Relaxed structures from a DFT study of a Si vacancy near the interface of SiO2 on the polar faces of 4H-SiC

They can include metastable forms and reference structures, such as a clean host or a free molecule. Learned potentials proposed many of the starting structures, and made any amorphous part.

A periodic cell (C91H8O63Si119, charge -2, net moment 2 μB), relaxed in r2SCAN:
281
Lattice="11.0972 0 0 -0.4268 11.089 0 -0.8096 0.6209 25.9901" pbc="T T T"
C 4.052 4.629 0.487
C 4.929 1.631 0.642
C 3.159 7.622 0.613
C 7.952 1.034 0.742
C 0.967 5.293 0.672
C 6.148 6.859 0.693
C 8.269 9.022 0.704
C 10.844 0.109 0.763
C 1.882 2.378 0.758
C 10.007 3.049 0.777
C 7.029 3.886 0.755
C 9.176 6.066 0.815
C 0.179 8.285 0.803
C 5.295 9.811 0.767
C 2.312 10.557 0.752
Si 3.622 2.904 1.237
Si 2.731 5.843 1.185
Si 5.715 5.131 1.298
Si 4.857 8.064 1.342
Si 1.896 8.808 1.346
Si 7.021 10.313 1.282
Si 1.458 0.661 1.381
Si 6.591 2.178 1.353
Si 0.607 3.588 1.383
Si 8.726 4.317 1.394
Si -0.216 6.57 1.434
Si 7.841 7.313 1.362
Si 9.98 9.492 1.382
Si 4.03 11.037 1.365
Si 9.625 1.366 1.497
C 2.611 5.801 3.002
C 5.844 4.996 3.133
C 6.59 2.14 3.238
C 3.616 2.898 3.156
C 7.868 7.322 3.239
C 4.915 8.234 3.168
C 1.901 8.804 3.227
C 7.04 10.31 3.197
C 4.024 11.043 3.243
C 1.464 0.664 3.259
C 9.598 1.385 3.331
C 0.611 3.592 3.26
C 8.741 4.355 3.265
C -0.239 6.579 3.289
C 9.996 9.52 3.26
Si 3.181 1.19 3.849
Si 5.294 3.399 3.847
Si 2.357 4.18 3.776
Si 1.546 7.034 3.807
Si 6.167 0.421 3.857
Si 0.207 1.898 3.913
Si 8.293 2.636 3.885
Si 10.454 4.845 3.88
Si 7.423 5.602 3.863
Si 9.576 7.798 3.885
Si 6.583 8.557 3.852
Si 3.598 9.291 3.874
Si 0.622 10.017 3.874
Si 8.725 10.751 3.895
C 5.319 3.386 5.748
C 2.353 4.138 5.715
C 1.506 7.072 5.729
C 6.601 8.572 5.748
C 6.173 0.419 5.757
C 3.187 1.179 5.76
C 0.206 1.901 5.794
C 8.301 2.635 5.773
C 10.45 4.851 5.768
C 7.454 5.598 5.754
C 9.59 7.809 5.774
C 3.612 9.309 5.768
C 0.626 10.03 5.775
C 8.729 10.76 5.782
C 4.487 6.36 5.858
Si 5.713 5.148 6.342
Si 2.821 5.865 6.338
Si 1.487 0.671 6.393
Si 9.585 1.401 6.38
Si 6.584 2.147 6.371
Si 3.615 2.912 6.367
Si 0.661 3.642 6.362
Si 8.733 4.369 6.366
Si -0.194 6.581 6.353
Si 7.866 7.328 6.36
Si 4.886 8.034 6.354
Si 1.918 8.787 6.372
Si 10.016 9.532 6.391
Si 7.017 10.277 6.392
Si 4.038 11.025 6.382
C -0.206 6.586 8.247
C 7.869 7.337 8.247
C 1.486 0.675 8.295
C 9.585 1.398 8.263
C 6.59 2.132 8.267
C 3.619 2.895 8.285
C 0.653 3.634 8.258
C 8.741 4.36 8.258
C 5.749 5.104 8.266
C 2.757 5.845 8.29
C 4.898 8.091 8.29
C 1.913 8.8 8.28
C 10.017 9.54 8.287
C 7.022 10.288 8.295
C 4.041 11.03 8.293
Si 10.05 3.115 8.845
Si 7 3.864 8.844
Si 9.17 6.119 8.824
Si 7.88 0.924 8.912
Si 4.887 1.662 8.93
Si 1.919 2.41 8.915
Si 4.043 4.623 8.906
Si 1.066 5.354 8.904
Si 6.163 6.835 8.883
Si 3.202 7.567 8.906
Si 0.207 8.303 8.895
Si 8.301 9.05 8.901
Si 5.314 9.791 8.926
Si 2.339 10.525 8.908
Si -0.656 11.271 8.903
C 10.059 3.1 10.719
C 6.996 3.849 10.706
C 9.168 6.124 10.684
C 7.886 0.928 10.835
C 1.914 2.414 10.836
C 4.044 4.615 10.834
C 1.054 5.347 10.831
C 6.173 6.835 10.798
C 3.198 7.574 10.832
C 0.199 8.3 10.799
C 8.301 9.051 10.808
C 5.317 9.797 10.843
C 2.333 10.53 10.81
C -0.661 11.279 10.807
C 4.887 1.658 10.876
Si 8.74 4.359 11.109
Si 1.48 0.681 11.411
Si 5.777 5.097 11.392
Si -0.252 6.565 11.4
Si 7.886 7.304 11.391
Si 1.904 8.803 11.419
Si 10.02 9.547 11.399
Si 7.027 10.286 11.446
Si 9.594 1.431 11.451
Si 6.613 2.169 11.454
Si 3.608 2.909 11.497
Si 0.611 3.628 11.456
Si 2.77 5.849 11.453
Si 4.907 8.067 11.462
Si 4.028 11.006 11.48
C 8.747 4.345 12.838
C 1.482 0.682 13.278
C 5.821 5.085 13.285
C -0.28 6.54 13.313
C 7.906 7.277 13.3
C 1.883 8.802 13.305
C 10.021 9.564 13.279
C 7.027 10.285 13.344
C 9.59 1.458 13.444
C 6.625 2.18 13.4
C 0.571 3.63 13.424
C 2.788 5.864 13.372
C 4.923 8.06 13.421
C 4.023 10.987 13.413
C 3.588 2.925 13.475
Si 7.642 5.444 13.809
Si 8.362 2.884 13.892
Si 10.203 4.799 13.864
Si 4.558 6.303 13.931
Si 1.426 7.078 13.904
Si 9.601 7.82 13.859
Si 0.623 10.05 13.894
Si 8.735 10.784 13.94
Si 6.173 0.432 13.971
Si 3.168 1.153 13.971
Si 0.23 1.88 14.001
Si 5.352 3.417 13.971
Si 2.253 4.199 14.048
Si 6.666 8.531 13.973
Si 3.561 9.222 14.038
C 8.726 4.412 15.164
H 1.267 7.154 15.353
O 9.543 7.954 15.496
O 0.675 10.215 15.548
O 6.055 0.43 15.593
O 2.961 1.033 15.61
O 5.51 3.625 15.612
O 4.787 6.167 15.57
O 6.99 8.571 15.614
O 8.739 10.528 15.58
O 0.431 1.664 15.671
O 2.001 4.481 15.674
O 3.329 8.951 15.665
Si 8.49 9.015 16.14
Si 1.535 0.549 16.23
H 8.704 4.453 16.25
Si 5.185 4.917 16.53
Si 6.213 0.75 17.15
H 10.388 1.742 17.083
Si 2.401 5.133 17.107
O 2.442 6.751 17.114
Si 3.078 8.248 17.116
O 7.437 1.79 17.321
O 3.883 4.574 17.43
O 6.275 5.284 17.665
O 8.753 8.964 17.712
O 4.876 1.458 17.751
O 4.541 8.178 17.793
O 1.225 11.505 17.835
O 10.007 1.531 17.948
O 6.074 10.412 17.88
O 2.091 9.105 18.078
O 1.497 4.583 18.333
Si 8.598 2.151 18.387
O 8.715 3.773 18.524
Si 5.573 9.069 18.644
O 8.943 6.481 18.701
Si 8.387 7.989 18.943
Si 1.475 10.326 18.948
O 6.775 8.069 19.052
Si 4.55 2.215 19.151
O 2.989 2.607 19.287
Si 5.88 5.037 19.258
O 5.489 3.481 19.417
Si 8.699 5.076 19.49
Si 1.876 3.709 19.662
H 4.829 5.931 19.734
O 0.059 10.014 19.651
O 8.152 1.443 19.773
O 4.84 9.552 19.985
O 7.224 5.232 20.141
O 0.519 2.996 20.19
O 2.499 10.671 20.177
O 4.962 1.16 20.293
O 9.045 8.585 20.277
O 9.8 4.868 20.643
Si 4.053 10.764 20.686
Si 10.089 9.688 20.827
O 2.422 4.659 20.881
Si 8.657 1.161 21.281
Si -0.52 3.599 21.299
O 9.246 10.984 21.301
O 9.513 2.473 21.713
O 1.018 6.686 21.756
O -0.235 9.019 22.076
O 7.336 0.93 22.198
Si 1.643 5.25 22.192
O 4.52 10.665 22.228
O 0.408 4.204 22.495
Si 0.168 7.625 22.776
Si 5.617 11.527 23.083
O 9.917 6.8 23.185
O 2.53 5.513 23.506
O 5.21 1.581 23.817
O 1.127 7.902 24.046
O 8.785 4.447 24.074
O 4.093 3.697 24.199
O 9.744 2.03 24.308
O 5.067 5.994 24.293
O 3.92 8.182 24.255
O 6.655 8.258 24.267
O 2.353 10.105 24.308
O 8.701 10.376 24.33
O 6.165 10.66 24.306
O -0.011 11.254 24.326
O 2.624 1.571 24.355
Si 9.537 5.869 24.459
Si 3.675 5.172 24.623
Si 4.067 2.209 24.759
Si 5.304 7.514 24.826
Si 2.428 8.556 24.777
Si 7.31 9.667 24.85
Si 1.491 11.315 24.908
Si 9.623 11.63 24.897
Si 8.779 3.121 25.05
O -0.148 5.633 25.236
O 7.435 2.128 25.324
O 8.502 6.753 25.345
H 0.991 3.013 25.653
H 6.266 4.481 25.652
H -0.649 8.86 25.698
H 4.455 10.46 25.665

A periodic cell (C91H8O63Si119, net moment 2 μB), relaxed in r2SCAN:
281
Lattice="11.0972 0 0 -0.4268 11.089 0 -0.8096 0.6209 25.9901" pbc="T T T"
C 4.061 4.621 0.465
C 4.93 1.621 0.639
C 3.174 7.617 0.594
C 7.953 1.037 0.737
C 1.88 2.373 0.747
C 0.979 5.294 0.713
C 6.169 6.856 0.662
C 8.278 9.022 0.69
C 2.318 10.551 0.747
C 10.847 0.108 0.757
C 10.007 3.052 0.786
C 7.025 3.89 0.774
C 9.192 6.064 0.813
C 0.188 8.284 0.793
C 5.302 9.794 0.782
Si 2.772 5.845 1.132
Si 3.622 2.886 1.214
Si 6.587 2.176 1.344
Si 5.721 5.136 1.258
Si 7.858 7.316 1.336
Si 4.878 8.05 1.307
Si 1.903 8.807 1.327
Si 7.029 10.31 1.263
Si 1.458 0.652 1.371
Si 0.605 3.577 1.373
Si 8.727 4.321 1.388
Si -0.209 6.579 1.428
Si 9.985 9.493 1.369
Si 4.035 11.023 1.354
Si 9.628 1.362 1.491
C 3.615 2.871 3.145
C 2.948 5.878 3.106
C 6.569 2.184 3.231
C 5.577 5.24 3.165
C 7.893 7.316 3.221
C 4.837 7.853 3.204
C 1.915 8.79 3.22
C 7.009 10.289 3.185
C 4.045 10.98 3.236
C 1.468 0.656 3.253
C 9.592 1.39 3.326
C 0.633 3.63 3.252
C 8.693 4.377 3.262
C -0.162 6.559 3.284
C 10.005 9.514 3.252
C 4.448 6.321 3.356
Si 3.19 1.144 3.849
Si 5.265 3.44 3.833
Si 2.386 4.138 3.809
Si 7.361 5.629 3.847
Si 1.59 7.05 3.845
Si 6.57 8.514 3.829
Si 6.161 0.433 3.854
Si 0.217 1.897 3.913
Si 8.281 2.644 3.884
Si 10.435 4.85 3.884
Si 9.612 7.791 3.881
Si 3.625 9.218 3.859
Si 0.628 10.01 3.874
Si 8.72 10.738 3.893
C 6.171 0.433 5.748
C 5.279 3.419 5.733
C 2.33 4.087 5.72
C 7.34 5.627 5.74
C 1.604 7.026 5.746
C 6.627 8.587 5.727
C 3.191 1.143 5.754
C 0.201 1.887 5.787
C 8.285 2.642 5.763
C 10.419 4.849 5.763
C 9.617 7.789 5.765
C 3.644 9.255 5.758
C 0.643 10.001 5.771
C 8.736 10.756 5.774
Si 1.485 0.652 6.399
Si 9.576 1.4 6.379
Si 6.569 2.169 6.369
Si 3.604 2.87 6.381
Si 0.624 3.622 6.373
Si 8.676 4.38 6.364
Si 5.549 5.205 6.395
Si 2.871 5.745 6.427
Si -0.169 6.557 6.367
Si 7.872 7.328 6.36
Si 4.963 8.065 6.429
Si 1.944 8.768 6.393
Si 10.023 9.523 6.395
Si 7.025 10.297 6.39
Si 4.053 11.004 6.387
C 8.717 4.372 8.242
C -0.202 6.583 8.245
C 7.863 7.34 8.24
C 1.48 0.668 8.29
C 9.575 1.399 8.253
C 6.572 2.143 8.255
C 3.608 2.887 8.287
C 0.641 3.632 8.255
C 5.701 5.135 8.272
C 2.767 5.837 8.316
C 4.898 8.081 8.314
C 1.918 8.792 8.284
C 10.016 9.537 8.281
C 7.017 10.291 8.286
C 4.038 11.021 8.287
Si 10.032 3.116 8.846
Si 6.98 3.876 8.835
Si 9.165 6.123 8.826
Si 7.871 0.931 8.913
Si 4.878 1.656 8.94
Si 1.905 2.401 8.926
Si 1.053 5.347 8.92
Si 6.168 6.841 8.915
Si 3.196 7.567 8.937
Si 0.205 8.303 8.904
Si 8.299 9.054 8.906
Si 5.315 9.801 8.941
Si 2.335 10.523 8.919
Si -0.665 11.27 8.908
Si 4.029 4.605 8.953
C 10.047 3.104 10.711
C 6.98 3.858 10.691
C 9.163 6.127 10.679
C 7.876 0.932 10.827
C 1.904 2.413 10.835
C 1.05 5.346 10.831
C 6.169 6.837 10.809
C 3.195 7.571 10.84
C 0.195 8.3 10.797
C 8.296 9.053 10.804
C 5.312 9.796 10.844
C 2.327 10.528 10.809
C -0.67 11.28 10.802
C 4.877 1.655 10.873
C 4.036 4.609 10.852
Si 8.729 4.363 11.11
Si 1.471 0.679 11.418
Si 5.771 5.098 11.41
Si -0.258 6.566 11.408
Si 7.885 7.307 11.404
Si 1.897 8.804 11.432
Si 10.014 9.549 11.405
Si 9.585 1.433 11.456
Si 6.603 2.172 11.457
Si 3.597 2.902 11.515
Si 0.6 3.626 11.464
Si 2.762 5.847 11.474
Si 4.904 8.069 11.482
Si 7.022 10.289 11.453
Si 4.021 11.005 11.492
C 8.736 4.346 12.836
C 1.475 0.681 13.276
C 5.815 5.085 13.29
C -0.286 6.54 13.312
C 7.902 7.277 13.302
C 1.876 8.801 13.307
C 10.016 9.564 13.277
C 7.022 10.286 13.342
C 9.583 1.458 13.438
C 6.617 2.182 13.393
C 0.562 3.63 13.419
C 2.781 5.864 13.38
C 4.919 8.061 13.426
C 4.017 10.985 13.414
C 3.58 2.923 13.477
Si 7.636 5.444 13.816
Si 8.354 2.885 13.893
Si 10.194 4.798 13.864
Si 4.552 6.304 13.943
Si 1.418 7.078 13.914
Si 9.596 7.822 13.866
Si 0.616 10.05 13.9
Si 8.729 10.784 13.944
Si 6.167 0.433 13.976
Si 3.161 1.15 13.978
Si 0.224 1.878 14.004
Si 5.345 3.416 13.979
Si 6.663 8.534 13.981
Si 3.554 9.221 14.048
Si 2.244 4.198 14.056
C 8.719 4.411 15.162
H 1.252 7.155 15.36
O 9.541 7.957 15.498
O 0.667 10.217 15.547
O 6.051 0.436 15.592
O 2.955 1.03 15.61
O 5.505 3.623 15.613
O 4.786 6.165 15.575
O 6.99 8.573 15.615
O 8.736 10.53 15.579
O 0.426 1.664 15.667
O 1.987 4.479 15.673
O 3.321 8.945 15.666
Si 8.488 9.019 16.149
Si 1.528 0.55 16.236
H 8.701 4.45 16.248
Si 5.179 4.912 16.54
H 10.392 1.75 17.099
Si 2.39 5.13 17.111
O 2.434 6.746 17.11
Si 3.074 8.242 17.123
Si 6.215 0.747 17.154
O 7.44 1.786 17.319
O 3.871 4.567 17.427
O 6.269 5.279 17.67
O 8.754 8.967 17.717
O 4.878 1.451 17.757
O 4.538 8.172 17.791
O 1.22 11.507 17.837
O 6.076 10.404 17.872
O 10.006 1.526 17.959
O 2.087 9.105 18.076
O 1.485 4.571 18.33
Si 8.597 2.153 18.387
O 8.717 3.775 18.518
Si 5.573 9.063 18.639
O 8.944 6.482 18.702
Si 8.386 7.988 18.946
Si 1.472 10.325 18.948
O 6.774 8.064 19.051
Si 4.548 2.211 19.155
O 2.983 2.591 19.281
Si 5.877 5.036 19.266
O 5.479 3.481 19.426
Si 8.698 5.077 19.485
O 0.054 10.014 19.646
Si 1.871 3.691 19.652
H 4.829 5.933 19.741
O 8.147 1.454 19.778
O 4.84 9.549 19.98
O 7.225 5.228 20.144
O 0.517 2.985 20.198
O 2.494 10.666 20.18
O 4.96 1.159 20.304
O 9.04 8.585 20.285
O 9.799 4.867 20.642
Si 4.049 10.758 20.677
Si 10.084 9.694 20.817
O 2.426 4.645 20.869
Si 8.659 1.166 21.278
Si -0.524 3.599 21.294
O 9.248 10.989 21.308
O 9.51 2.476 21.731
O 1.044 6.697 21.736
O -0.232 9.031 22.072
O 7.344 0.922 22.211
Si 1.645 5.247 22.162
O 4.516 10.652 22.226
O 0.405 4.218 22.493
Si 0.193 7.637 22.744
Si 5.618 11.51 23.067
O 9.965 6.796 23.195
O 2.537 5.509 23.485
O 5.216 1.557 23.829
O 1.15 7.912 24.027
O 8.827 4.465 24.101
O 4.118 3.691 24.206
O 3.945 8.185 24.241
O 9.76 2.037 24.319
O 5.085 5.987 24.279
O 6.692 8.242 24.254
O 2.385 10.118 24.315
O 8.709 10.38 24.323
O 6.157 10.644 24.308
O -0.004 11.242 24.326
O 2.617 1.585 24.36
Si 9.597 5.877 24.466
Si 3.686 5.168 24.578
Si 4.074 2.198 24.743
Si 2.448 8.56 24.739
Si 5.331 7.51 24.788
Si 7.321 9.666 24.826
Si 1.497 11.317 24.894
Si 9.63 11.629 24.883
Si 8.79 3.126 25.047
O 7.437 2.143 25.326
O -0.082 5.656 25.27
O 8.569 6.773 25.355
H 0.982 3.003 25.643
H 6.243 4.505 25.669
H -0.644 8.858 25.688
H 4.457 10.41 25.679

A periodic cell (C91H8O63Si119, charge -1, net moment 3 μB), relaxed in r2SCAN:
281
Lattice="11.0972 0 0 -0.4268 11.089 0 -0.8096 0.6209 25.9901" pbc="T T T"
C 4.056 4.632 0.492
C 4.929 1.633 0.643
C 3.164 7.623 0.615
C 7.955 1.036 0.736
C 0.96 5.294 0.692
C 6.153 6.861 0.691
C 8.272 9.024 0.699
C 10.847 0.11 0.759
C 1.884 2.379 0.755
C 10.008 3.05 0.777
C 7.029 3.887 0.756
C 9.176 6.066 0.811
C 0.18 8.287 0.799
C 5.298 9.813 0.765
C 2.314 10.557 0.752
Si 3.624 2.901 1.234
Si 2.744 5.849 1.151
Si 6.593 2.178 1.348
Si 5.725 5.135 1.302
Si 4.868 8.069 1.342
Si 1.896 8.812 1.342
Si 7.024 10.315 1.274
Si 1.458 0.66 1.377
Si 0.603 3.579 1.378
Si 8.728 4.317 1.389
Si -0.226 6.579 1.428
Si 7.844 7.317 1.354
Si 9.98 9.496 1.376
Si 4.033 11.037 1.361
Si 9.627 1.364 1.492
C 2.578 5.793 3.024
C 5.826 5.013 3.143
C 6.593 2.14 3.234
C 3.619 2.895 3.159
C 7.876 7.32 3.233
C 4.909 8.207 3.172
C 1.902 8.809 3.228
C 7.041 10.31 3.192
C 4.027 11.041 3.24
C 1.466 0.667 3.257
C 9.601 1.387 3.327
C 0.618 3.599 3.257
C 8.743 4.356 3.261
C -0.227 6.575 3.283
C 9.999 9.521 3.257
Si 3.184 1.183 3.85
Si 5.301 3.399 3.841
Si 2.354 4.134 3.808
Si 1.518 7.072 3.839
Si 6.582 8.555 3.839
Si 6.17 0.421 3.853
Si 0.208 1.895 3.912
Si 8.294 2.635 3.882
Si 10.451 4.844 3.882
Si 7.421 5.601 3.853
Si 9.577 7.802 3.881
Si 3.605 9.291 3.867
Si 0.62 10.024 3.874
Si 8.725 10.752 3.892
C 5.316 3.377 5.744
C 2.345 4.127 5.726
C 7.451 5.596 5.747
C 1.495 7.075 5.74
C 6.598 8.57 5.74
C 6.172 0.416 5.753
C 3.184 1.177 5.758
C 0.202 1.898 5.792
C 8.299 2.632 5.769
C 10.447 4.85 5.767
C 9.586 7.808 5.769
C 3.606 9.31 5.762
C 0.623 10.03 5.773
C 8.727 10.758 5.778
C 4.466 6.349 5.897
Si 5.734 5.114 6.342
Si 1.484 0.67 6.397
Si 9.581 1.398 6.381
Si 6.586 2.139 6.371
Si 3.615 2.9 6.378
Si 0.646 3.632 6.372
Si 8.731 4.364 6.366
Si 2.771 5.848 6.361
Si -0.211 6.58 6.362
Si 7.864 7.327 6.359
Si 4.889 8.069 6.356
Si 1.912 8.796 6.383
Si 10.012 9.532 6.393
Si 7.017 10.277 6.39
Si 4.037 11.027 6.384
C -0.211 6.585 8.248
C 7.865 7.335 8.242
C 1.481 0.673 8.293
C 9.58 1.395 8.26
C 6.585 2.129 8.263
C 3.615 2.89 8.286
C 0.647 3.631 8.259
C 8.736 4.359 8.253
C 5.738 5.108 8.254
C 2.753 5.843 8.288
C 4.892 8.079 8.278
C 1.908 8.8 8.281
C 10.013 9.538 8.284
C 7.018 10.285 8.29
C 4.037 11.027 8.29
Si 10.043 3.11 8.85
Si 6.997 3.86 8.841
Si 9.164 6.117 8.827
Si 7.877 0.921 8.915
Si 4.885 1.657 8.936
Si 1.913 2.406 8.921
Si 4.037 4.616 8.912
Si 1.054 5.35 8.911
Si 6.163 6.834 8.885
Si 3.193 7.568 8.911
Si 0.2 8.303 8.9
Si 8.298 9.049 8.903
Si 5.312 9.791 8.925
Si 2.334 10.526 8.914
Si -0.661 11.269 8.907
C 10.053 3.099 10.718
C 6.989 3.85 10.699
C 9.163 6.123 10.682
C 7.881 0.926 10.832
C 1.909 2.413 10.835
C 4.04 4.614 10.83
C 1.05 5.346 10.829
C 6.168 6.834 10.792
C 3.194 7.572 10.828
C 0.195 8.299 10.797
C 8.297 9.049 10.805
C 5.312 9.791 10.836
C 2.329 10.528 10.809
C -0.666 11.277 10.805
C 4.882 1.655 10.873
Si 8.735 4.358 11.11
Si 1.474 0.679 11.414
Si 5.773 5.096 11.394
Si -0.257 6.565 11.403
Si 7.882 7.303 11.394
Si 1.899 8.803 11.423
Si 10.015 9.546 11.402
Si 7.022 10.284 11.447
Si 9.589 1.429 11.456
Si 6.608 2.167 11.456
Si 3.603 2.906 11.501
Si 0.605 3.625 11.46
Si 2.765 5.848 11.457
Si 4.903 8.065 11.466
Si 4.023 11.003 11.483
C 8.741 4.343 12.837
C 1.477 0.681 13.276
C 5.816 5.084 13.281
C -0.285 6.538 13.311
C 7.901 7.275 13.297
C 1.879 8.8 13.303
C 10.017 9.562 13.277
C 7.022 10.283 13.34
C 9.585 1.456 13.442
C 6.621 2.179 13.396
C 0.566 3.629 13.421
C 2.784 5.862 13.37
C 4.919 8.059 13.417
C 4.02 10.985 13.41
C 3.584 2.924 13.472
Si 7.637 5.442 13.81
Si 8.357 2.883 13.893
Si 10.197 4.797 13.864
Si 4.554 6.302 13.932
Si 1.422 7.077 13.906
Si 9.597 7.819 13.86
Si 0.619 10.049 13.896
Si 8.73 10.782 13.941
Si 6.169 0.431 13.972
Si 3.164 1.151 13.971
Si 0.226 1.878 14.002
Si 5.348 3.416 13.971
Si 6.662 8.53 13.974
Si 3.557 9.22 14.039
Si 2.248 4.198 14.05
C 8.72 4.411 15.163
H 1.262 7.151 15.353
O 9.538 7.953 15.495
O 0.672 10.216 15.546
O 6.053 0.433 15.592
O 2.959 1.032 15.606
O 5.508 3.625 15.608
O 4.787 6.166 15.567
O 6.987 8.57 15.612
O 8.735 10.527 15.578
O 0.429 1.664 15.668
O 1.996 4.481 15.672
O 3.326 8.948 15.662
Si 8.486 9.015 16.142
Si 1.533 0.549 16.232
H 8.7 4.452 16.249
Si 5.184 4.916 16.531
H 10.39 1.745 17.091
Si 2.398 5.133 17.108
O 2.441 6.75 17.11
Si 3.078 8.248 17.118
Si 6.214 0.751 17.151
O 7.438 1.79 17.319
O 3.879 4.571 17.425
O 6.274 5.284 17.662
O 8.752 8.965 17.712
O 4.876 1.457 17.751
O 4.541 8.179 17.791
O 1.224 11.507 17.835
O 6.076 10.411 17.876
O 10.006 1.528 17.953
O 2.09 9.107 18.075
O 1.496 4.582 18.334
Si 8.598 2.154 18.387
O 8.719 3.776 18.521
Si 5.574 9.069 18.643
O 8.945 6.484 18.701
Si 8.388 7.99 18.945
Si 1.475 10.327 18.948
O 6.775 8.068 19.052
Si 4.551 2.216 19.151
O 2.989 2.605 19.285
Si 5.881 5.039 19.258
O 5.488 3.483 19.417
Si 8.7 5.079 19.487
O 0.058 10.017 19.65
Si 1.877 3.706 19.66
H 4.83 5.934 19.732
O 8.15 1.45 19.775
O 4.842 9.553 19.985
O 7.226 5.233 20.14
O 0.521 2.997 20.195
O 2.5 10.672 20.177
O 4.965 1.162 20.294
O 9.045 8.588 20.279
O 9.801 4.871 20.643
Si 4.053 10.765 20.682
Si 10.088 9.693 20.823
O 2.427 4.657 20.881
Si 8.659 1.167 21.28
Si -0.52 3.603 21.297
O 9.247 10.989 21.305
O 9.514 2.478 21.72
O 1.035 6.696 21.753
O -0.233 9.027 22.076
O 7.34 0.934 22.204
Si 1.646 5.252 22.184
O 4.518 10.667 22.227
O 0.407 4.215 22.496
Si 0.182 7.635 22.765
Si 5.618 11.526 23.077
O 9.941 6.801 23.191
O 2.53 5.515 23.507
O 5.214 1.576 23.827
O 1.135 7.911 24.046
O 8.809 4.454 24.083
O 4.099 3.699 24.209
O 9.757 2.033 24.31
O 5.075 5.993 24.296
O 3.929 8.182 24.257
O 6.667 8.252 24.268
O 2.37 10.112 24.317
O 8.705 10.377 24.329
O 6.164 10.656 24.304
O -0.006 11.246 24.327
O 2.621 1.579 24.36
Si 9.561 5.875 24.461
Si 3.68 5.176 24.612
Si 4.07 2.208 24.756
Si 5.314 7.514 24.821
Si 2.437 8.561 24.768
Si 7.314 9.668 24.841
Si 1.495 11.318 24.904
Si 9.627 11.629 24.889
Si 8.788 3.122 25.045
O 7.443 2.131 25.322
O -0.122 5.65 25.257
O 8.524 6.76 25.346
H 0.994 3.012 25.65
H 6.264 4.487 25.652
H -0.647 8.864 25.694
H 4.459 10.459 25.663
